Relaxed point defects in MgCdZn2Se4 (I-42m)

Each is one defect in a periodic cell, named by the atoms that it adds and removes. Nearby atoms may have rearranged, and its site needn't be the most stable one. Unless it was free, the lattice is the bulk crystal's, which may come from another functional.

One Se vacancy (Cd8Mg8Se31Zn16), relaxed in r2SCAN+rVV10:
63
Lattice="-11.59 0 0 0 -11.59 0 17.385 17.385 11.7738" pbc="T T T"
Mg -5.879 -5.862 0.013
Cd -2.87 -2.844 0.003
Mg 0.122 -11.34 0.084
Cd -9.371 -9.053 0.561
Se -7.355 -7.356 1.496
Se -1.392 -7.206 1.524
Se -4.368 -4.416 1.535
Se -7.157 -1.464 1.527
Se -1.316 -1.33 1.54
Se 1.425 -4.412 1.567
Se -4.367 1.411 1.561
Zn 0.236 2.797 2.563
Zn -2.873 -5.818 2.918
Zn 2.947 -5.839 2.925
Zn -5.736 -2.943 2.935
Zn 0.012 -2.917 2.882
Zn -2.846 0.026 2.928
Zn -5.8 2.927 2.858
Zn 3.251 -0.326 3.247
Se -1.338 1.541 4.151
Se 1.476 4.252 4.216
Se -1.471 -4.306 4.274
Se 4.31 -4.308 4.299
Se -4.287 -1.46 4.281
Se 1.472 -1.497 4.321
Se 4.341 1.499 4.316
Se -4.309 4.294 4.274
Mg -2.819 2.883 5.81
Cd 0.013 5.75 5.835
Mg -2.894 -2.901 5.869
Cd -0.032 0.048 5.882
Cd 5.852 0.012 5.933
Mg 2.867 2.91 5.875
Cd 5.824 5.8 5.874
Mg 2.87 8.644 5.938
Se 4.301 4.33 7.443
Se 1.47 1.504 7.47
Se 7.332 1.526 7.476
Se 10.088 4.334 7.465
Se 1.402 7.266 7.508
Se 7.281 7.294 7.46
Se 4.305 10.116 7.457
Se 10.091 10.119 7.45
Zn 11.572 2.922 8.835
Zn 5.805 2.953 8.828
Zn 2.89 5.803 8.833
Zn 5.823 8.743 8.847
Zn 2.881 11.597 8.828
Zn 8.72 5.852 8.875
Zn 11.458 8.666 8.918
Zn 8.671 11.552 8.876
Se 12.983 4.409 10.207
Se 7.181 4.469 10.238
Se 4.393 7.229 10.182
Se 12.962 10.181 10.173
Se 4.376 13.042 10.164
Se 10.169 13.01 10.195
Se 7.262 10.103 10.271
Se 9.959 7.33 10.375
Mg 11.547 5.883 11.724
Cd 14.473 8.718 11.738
Mg 5.799 11.597 11.704
Cd 8.636 14.477 11.736
